Relaxed structures from a DFT study of a single Cu adatom at an A step (with a square microfacet), with Zn in every second site of its edge, of Cu(111)

They can include metastable forms and reference structures, such as a clean host or a free molecule. Learned potentials proposed many of the starting structures, and made any amorphous part.

A clean slab (Cu78Zn2), relaxed in r2SCAN+rVV10 with the first 40 atoms held:
80
Lattice="10.0709 0 0 0 10.3808 0 0 0 23.7" pbc="T T F"
Cu 0 1.221 2
Cu 2.518 1.221 2
Cu 5.035 1.221 2
Cu 7.553 1.221 2
Cu 1.259 9.465 2.432
Cu 3.777 9.465 2.432
Cu 6.294 9.465 2.432
Cu 8.812 9.465 2.432
Cu 0 7.328 2.864
Cu 2.518 7.328 2.864
Cu 5.035 7.328 2.864
Cu 7.553 7.328 2.864
Cu 1.259 5.19 3.295
Cu 3.777 5.19 3.295
Cu 6.294 5.19 3.295
Cu 8.812 5.19 3.295
Cu 0 3.053 3.727
Cu 2.518 3.053 3.727
Cu 5.035 3.053 3.727
Cu 7.553 3.053 3.727
Cu 1.259 0.916 4.159
Cu 3.777 0.916 4.159
Cu 6.294 0.916 4.159
Cu 8.812 0.916 4.159
Cu 0 9.16 4.591
Cu 2.518 9.16 4.591
Cu 5.035 9.16 4.591
Cu 7.553 9.16 4.591
Cu 1.259 7.022 5.022
Cu 3.777 7.022 5.022
Cu 6.294 7.022 5.022
Cu 8.812 7.022 5.022
Cu 0 4.885 5.454
Cu 2.518 4.885 5.454
Cu 5.035 4.885 5.454
Cu 7.553 4.885 5.454
Cu 1.259 2.748 5.886
Cu 3.777 2.748 5.886
Cu 6.294 2.748 5.886
Cu 8.812 2.748 5.886
Cu -0.001 0.599 6.314
Cu 2.519 0.599 6.314
Cu 5.034 0.599 6.314
Cu 7.554 0.599 6.314
Cu 3.777 8.849 6.754
Cu 8.812 8.849 6.754
Cu 1.259 8.852 6.752
Cu 6.294 8.852 6.752
Cu 0.001 6.706 7.164
Cu 2.516 6.706 7.164
Cu 5.037 6.706 7.164
Cu 7.552 6.706 7.164
Cu 1.259 4.558 7.598
Cu 3.777 4.562 7.591
Cu 6.294 4.558 7.598
Cu 8.812 4.562 7.591
Cu 0.001 2.396 8.013
Cu 2.517 2.396 8.013
Cu 5.036 2.396 8.013
Cu 7.553 2.396 8.013
Cu 1.259 0.255 8.515
Cu 3.777 0.257 8.518
Cu 6.294 0.255 8.515
Cu 8.812 0.257 8.518
Cu 0 8.514 8.896
Cu 2.518 8.514 8.896
Cu 5.035 8.514 8.896
Cu 7.553 8.514 8.896
Cu 1.259 6.402 9.302
Cu 3.777 6.399 9.302
Cu 6.294 6.402 9.302
Cu 8.812 6.399 9.302
Cu 0.002 4.298 9.741
Cu 2.516 4.298 9.741
Cu 5.037 4.298 9.741
Cu 7.551 4.298 9.741
Cu 1.259 2.196 10.085
Cu 6.294 2.196 10.085
Zn 3.777 2.173 10.171
Zn 8.812 2.173 10.171

A clean slab (Cu78Zn2), relaxed in PBEsol with the first 40 atoms held:
80
Lattice="10.08 0 0 0 10.3902 0 0 0 23.7213" pbc="T T F"
Cu 0 1.222 2.002
Cu 2.52 1.222 2.002
Cu 5.04 1.222 2.002
Cu 7.56 1.222 2.002
Cu 1.26 9.473 2.434
Cu 3.78 9.473 2.434
Cu 6.3 9.473 2.434
Cu 8.82 9.473 2.434
Cu 0 7.334 2.866
Cu 2.52 7.334 2.866
Cu 5.04 7.334 2.866
Cu 7.56 7.334 2.866
Cu 1.26 5.195 3.298
Cu 3.78 5.195 3.298
Cu 6.3 5.195 3.298
Cu 8.82 5.195 3.298
Cu 0 3.056 3.731
Cu 2.52 3.056 3.731
Cu 5.04 3.056 3.731
Cu 7.56 3.056 3.731
Cu 1.26 0.917 4.163
Cu 3.78 0.917 4.163
Cu 6.3 0.917 4.163
Cu 8.82 0.917 4.163
Cu 0 9.168 4.595
Cu 2.52 9.168 4.595
Cu 5.04 9.168 4.595
Cu 7.56 9.168 4.595
Cu 1.26 7.029 5.027
Cu 3.78 7.029 5.027
Cu 6.3 7.029 5.027
Cu 8.82 7.029 5.027
Cu 0 4.889 5.459
Cu 2.52 4.889 5.459
Cu 5.04 4.889 5.459
Cu 7.56 4.889 5.459
Cu 1.26 2.75 5.891
Cu 3.78 2.75 5.891
Cu 6.3 2.75 5.891
Cu 8.82 2.75 5.891
Cu -0.001 0.601 6.319
Cu 2.521 0.601 6.319
Cu 5.039 0.601 6.319
Cu 7.561 0.601 6.319
Cu 1.26 8.863 6.756
Cu 3.78 8.86 6.757
Cu 6.3 8.863 6.756
Cu 8.82 8.86 6.757
Cu 0.001 6.715 7.167
Cu 2.518 6.715 7.167
Cu 5.041 6.715 7.167
Cu 7.558 6.715 7.167
Cu 1.26 4.566 7.602
Cu 3.78 4.57 7.596
Cu 6.3 4.566 7.602
Cu 8.82 4.57 7.596
Cu 0 2.403 8.018
Cu 2.52 2.403 8.018
Cu 5.04 2.403 8.018
Cu 7.56 2.403 8.018
Cu 1.26 0.263 8.523
Cu 3.78 0.262 8.522
Cu 6.3 0.263 8.523
Cu 8.82 0.262 8.522
Cu 0 8.529 8.897
Cu 2.52 8.529 8.897
Cu 5.04 8.529 8.897
Cu 7.56 8.529 8.897
Cu 1.26 6.416 9.305
Cu 3.78 6.413 9.304
Cu 6.3 6.416 9.305
Cu 8.82 6.413 9.304
Cu 0.002 4.314 9.744
Cu 2.518 4.314 9.744
Cu 5.042 4.314 9.744
Cu 7.558 4.314 9.744
Cu 1.26 2.217 10.088
Cu 6.3 2.217 10.088
Zn 3.78 2.189 10.176
Zn 8.82 2.189 10.176

A clean slab (Cu78Zn2), relaxed in RPBE with the first 40 atoms held:
80
Lattice="10.3891 0 0 0 10.7089 0 0 0 24.4489" pbc="T T F"
Cu 0 1.26 2.063
Cu 2.597 1.26 2.063
Cu 5.194 1.26 2.063
Cu 7.792 1.26 2.063
Cu 1.299 9.764 2.509
Cu 3.896 9.764 2.509
Cu 6.493 9.764 2.509
Cu 9.091 9.764 2.509
Cu 0 7.559 2.954
Cu 2.597 7.559 2.954
Cu 5.194 7.559 2.954
Cu 7.792 7.559 2.954
Cu 1.299 5.354 3.4
Cu 3.896 5.354 3.4
Cu 6.493 5.354 3.4
Cu 9.091 5.354 3.4
Cu 0 3.15 3.845
Cu 2.597 3.15 3.845
Cu 5.194 3.15 3.845
Cu 7.792 3.15 3.845
Cu 1.299 0.945 4.29
Cu 3.896 0.945 4.29
Cu 6.493 0.945 4.29
Cu 9.091 0.945 4.29
Cu 0 9.449 4.736
Cu 2.597 9.449 4.736
Cu 5.194 9.449 4.736
Cu 7.792 9.449 4.736
Cu 1.299 7.244 5.181
Cu 3.896 7.244 5.181
Cu 6.493 7.244 5.181
Cu 9.091 7.244 5.181
Cu 0 5.04 5.627
Cu 2.597 5.04 5.627
Cu 5.194 5.04 5.627
Cu 7.792 5.04 5.627
Cu 1.299 2.835 6.072
Cu 3.896 2.835 6.072
Cu 6.493 2.835 6.072
Cu 9.091 2.835 6.072
Cu 2.598 0.619 6.509
Cu 5.194 0.619 6.509
Cu 7.793 0.619 6.509
Cu 10.388 0.619 6.509
Cu 1.299 9.133 6.959
Cu 3.896 9.129 6.96
Cu 6.493 9.133 6.959
Cu 9.091 9.129 6.96
Cu 0.001 6.916 7.384
Cu 2.596 6.916 7.384
Cu 5.196 6.916 7.384
Cu 7.79 6.916 7.384
Cu 1.299 4.7 7.835
Cu 3.896 4.704 7.827
Cu 6.493 4.7 7.835
Cu 9.091 4.704 7.827
Cu 0.001 2.467 8.266
Cu 2.597 2.467 8.266
Cu 5.195 2.467 8.266
Cu 7.791 2.467 8.266
Cu 1.299 0.265 8.777
Cu 3.896 0.264 8.775
Cu 6.493 0.265 8.777
Cu 9.091 0.264 8.775
Cu -0.001 8.784 9.165
Cu 2.598 8.784 9.165
Cu 5.194 8.784 9.165
Cu 7.792 8.784 9.165
Cu 1.299 6.608 9.587
Cu 3.896 6.603 9.588
Cu 6.493 6.608 9.587
Cu 9.091 6.603 9.588
Cu 0.002 4.444 10.045
Cu 2.595 4.444 10.045
Cu 5.197 4.444 10.045
Cu 7.79 4.444 10.045
Cu 1.299 2.285 10.403
Cu 6.493 2.285 10.403
Zn 3.896 2.254 10.504
Zn 9.091 2.254 10.504
